Relaxed crystal structures

RuP3 (Im-3), relaxed in r2SCAN:
{"group": "Im-3", "cell": {"a": 8.031}, "sites": [["Ru", "8c", 0.25, 0.25, 0.25], ["P", "24g", 0, 0.139, 0.3569]]}

ScP3 (Im-3), relaxed in r2SCAN:
{"group": "Im-3", "cell": {"a": 8.843}, "sites": [["Sc", "8c", 0.25, 0.25, 0.25], ["P", "24g", 0, 0.1246, 0.3724]]}

MoP3 (P21/m), relaxed in r2SCAN:
{"group": "P2_1/m", "cell": {"a": 7.808, "b": 3.406, "c": 5.199, "beta": 107.3}, "sites": [["Mo", "2e", 0.1677, 0.25, 0.0043], ["P", "2e", 0.8786, 0.25, 0.6914], ["P", "2e", 0.2677, 0.75, 0.7346], ["P", "2e", 0.4702, 0.25, 0.3442]]}

NbP3 (Pnma), relaxed in r2SCAN:
{"group": "Pnma", "cell": {"a": 6.287, "b": 6.98, "c": 6.014}, "sites": [["Nb", "4c", 0.1779, 0.25, 0.1498], ["P", "4c", 0.0357, 0.25, 0.5527], ["P", "8d", 0.1034, 0.0263, 0.806]]}

ZrP3 (Pnma), relaxed in r2SCAN:
{"group": "Pnma", "cell": {"a": 5.351, "b": 7.511, "c": 6.693}, "sites": [["Zr", "4c", 0.1362, 0.25, 0.0924], ["P", "4c", 0.1317, 0.25, 0.5409], ["P", "8d", 0.1437, 0.032, 0.7629]]}
